Relaxed surfaces of TaZr3C4 (Pm-3m)

Miller indices refer to the conventional cell with roughly a = 4.6 Å. A slab's termination, or an adsorbate's site, needn't be the most stable one. Unless it was free, the lattice is the bulk crystal's, which may come from another functional.

A (100) slab (12 C, 3 Ta and 9 Zr atoms), relaxed in LDA with the first 8 atoms held:
24
Lattice="4.5762 0 0 0 4.5762 0 0 0 26.4405" pbc="T T F"
Ta 0 0 12.076
C 2.288 0 12.076
C 0 2.288 12.076
Zr 2.288 2.288 12.076
C 0 0 14.364
Zr 2.288 0 14.364
Zr 0 2.288 14.364
C 2.288 2.288 14.364
C 2.288 0 7.493
C 0 2.288 7.493
Zr 2.288 2.288 7.537
Ta 0 0 7.685
C 0 0 9.749
C 2.288 2.288 9.738
Zr 2.288 0 9.82
Zr 0 2.288 9.82
Ta 0 0 16.631
Zr 2.288 2.288 16.628
C 2.288 0 16.675
C 0 2.288 16.675
C 0 0 18.824
Zr 2.288 0 18.866
Zr 0 2.288 18.866
C 2.288 2.288 18.967

A (310) slab (32 C, 8 Ta and 24 Zr atoms), relaxed in LDA with the first 20 atoms held:
64
Lattice="4.5762 0 0 0 14.4712 0 0 0 26.577" pbc="T T F"
C 0 6.512 11.841
Zr 2.288 6.512 11.841
C 0 13.748 11.841
Zr 2.288 13.748 11.841
Zr 0 4.341 12.565
C 2.288 4.341 12.565
Ta 0 11.577 12.565
C 2.288 11.577 12.565
C 0 2.171 13.288
Zr 2.288 2.171 13.288
C 0 9.406 13.288
Zr 2.288 9.406 13.288
Zr 0 0 14.012
C 2.288 0 14.012
Ta 0 7.236 14.012
C 2.288 7.236 14.012
C 0 5.065 14.736
Zr 2.288 5.065 14.736
C 0 12.301 14.736
Zr 2.288 12.301 14.736
Zr 2.288 12.04 7.539
C 0 11.946 7.554
Zr 0 2.808 8.285
C 2.288 2.753 8.255
C 2.288 10.073 8.275
Ta 0 10.102 8.474
C 0 0.83 9.047
Zr 2.288 0.768 9.039
C 0 7.892 8.954
Zr 2.288 7.951 9.007
C 2.288 12.991 9.5
Zr 0 13.046 9.581
C 2.288 5.848 9.69
Ta 0 5.915 9.854
C 0 3.649 10.296
Zr 2.288 3.673 10.312
C 0 10.847 10.408
Zr 2.288 10.855 10.458
C 2.288 1.45 11.108
C 2.288 8.67 11.095
Ta 0 1.439 11.156
Zr 0 8.691 11.186
Ta 0 2.873 15.42
Zr 0 10.137 15.393
C 2.288 2.894 15.47
C 2.288 10.146 15.478
Zr 2.288 0.713 16.137
C 0 0.751 16.19
Zr 2.288 7.908 16.242
C 0 7.971 16.266
Zr 0 5.701 16.839
C 2.288 5.697 16.908
Ta 0 13.036 16.981
C 2.288 13.04 16.986
C 0 3.581 17.535
Zr 2.288 3.581 17.541
Zr 2.288 10.842 17.535
C 0 10.815 17.62
Ta 0 8.883 18.115
Zr 0 1.458 18.265
C 2.288 8.81 18.337
C 2.288 1.411 18.395
C 0 13.814 18.914
Zr 2.288 13.861 19.001

A (110) slab (16 C, 4 Ta and 12 Zr atoms), relaxed in LDA:
32
Lattice="4.5762 0 0 0 6.4717 0 0 0 27.9435" pbc="T T F"
C 0 4.71 7.72
Zr 2.288 4.771 7.659
C 2.288 6.382 9.036
C 2.288 3.289 9.147
Zr 0 6.43 9.125
Ta 0 3.383 9.297
C 0 1.614 10.68
Zr 2.288 1.633 10.659
C 0 4.892 10.726
Zr 2.288 4.887 10.81
C 2.288 3.239 12.348
Ta 0 0.021 12.369
C 2.288 0.028 12.355
Zr 0 3.239 12.388
Zr 2.288 1.624 13.949
C 0 1.633 13.974
C 0 4.869 13.97
Zr 2.288 4.86 13.994
Zr 0 0.003 15.555
C 2.288 0.003 15.595
Ta 0 3.257 15.574
C 2.288 3.264 15.588
Zr 2.288 1.651 17.134
C 0 1.657 17.218
C 0 4.85 17.263
Zr 2.288 4.869 17.285
Ta 0 0.147 18.647
C 2.288 0.053 18.797
Zr 0 3.194 18.819
C 2.288 3.147 18.907
C 0 1.474 20.224
Zr 2.288 1.535 20.285

A (310) slab (32 C, 8 Ta and 24 Zr atoms), relaxed in LDA with the first 24 atoms held:
64
Lattice="4.5762 0 0 0 14.4712 0 0 0 25.8534" pbc="T T F"
Ta 0 1.447 11.118
C 2.288 1.447 11.118
Zr 0 8.683 11.118
C 2.288 8.683 11.118
C 0 6.512 11.841
Zr 2.288 6.512 11.841
C 0 13.748 11.841
Zr 2.288 13.748 11.841
Zr 0 4.341 12.565
C 2.288 4.341 12.565
Ta 0 11.577 12.565
C 2.288 11.577 12.565
C 0 2.171 13.288
Zr 2.288 2.171 13.288
C 0 9.406 13.288
Zr 2.288 9.406 13.288
Zr 0 0 14.012
C 2.288 0 14.012
Ta 0 7.236 14.012
C 2.288 7.236 14.012
C 0 5.065 14.736
Zr 2.288 5.065 14.736
C 0 12.301 14.736
Zr 2.288 12.301 14.736
C 0 11.993 7.529
Zr 2.288 12.08 7.532
C 0 5.018 7.639
Zr 2.288 4.966 7.568
C 2.288 2.941 8.203
Zr 0 2.916 8.321
C 2.288 10.119 8.284
Ta 0 10.143 8.467
C 0 7.994 8.922
C 0 0.814 9.028
Zr 2.288 0.805 9.016
Zr 2.288 8.029 9.007
C 2.288 13.024 9.503
Ta 0 5.831 9.574
C 2.288 5.797 9.58
Zr 0 13.073 9.587
C 0 3.607 10.382
Zr 2.288 3.643 10.437
C 0 10.865 10.403
Zr 2.288 10.883 10.458
Ta 0 2.862 15.412
Zr 0 10.109 15.389
C 2.288 2.881 15.456
C 2.288 10.139 15.469
C 0 0.705 16.265
Zr 2.288 0.684 16.263
Zr 2.288 7.925 16.26
C 0 7.976 16.29
Ta 0 12.933 16.714
Zr 0 5.706 16.849
C 2.288 5.725 16.917
C 2.288 12.981 16.91
C 0 3.545 17.532
Zr 2.288 3.597 17.528
Zr 2.288 10.895 17.545
C 0 10.888 17.6
Ta 0 8.927 18.136
Zr 0 1.548 18.299
C 2.288 1.583 18.331
C 2.288 8.841 18.358

A (210) slab (20 C, 5 Ta and 15 Zr atoms), relaxed in LDA with the first 16 atoms held:
40
Lattice="4.5762 0 0 0 10.2327 0 0 0 24.2094" pbc="T T F"
Ta 0 2.047 10.57
C 2.288 2.047 10.57
C 0 7.163 10.57
Zr 2.288 7.163 10.57
C 0 0 11.593
Zr 2.288 0 11.593
Zr 0 5.116 11.593
C 2.288 5.116 11.593
C 0 3.07 12.616
Zr 2.288 3.07 12.616
Ta 0 8.186 12.616
C 2.288 8.186 12.616
Zr 0 1.023 13.64
C 2.288 1.023 13.64
C 0 6.14 13.64
Zr 2.288 6.14 13.64
C 2.288 2.938 7.535
Zr 0 3 7.564
C 0 7.913 7.577
Zr 2.288 8.006 7.552
C 2.288 6.181 8.547
C 0 1.143 8.591
Zr 2.288 1.088 8.601
Ta 0 6.227 8.724
C 2.288 9.175 9.388
C 0 4.072 9.458
Zr 2.288 4.115 9.472
Zr 0 9.245 9.461
Ta 0 4.087 14.714
C 2.288 4.094 14.731
Zr 2.288 9.167 14.731
C 0 9.225 14.756
Zr 2.288 2.001 15.605
Zr 0 7.079 15.622
C 0 1.993 15.709
C 2.288 7.04 15.724
Ta 0 0.147 16.472
C 0 5.122 16.557
Zr 2.288 5.155 16.622
C 2.288 0.103 16.695
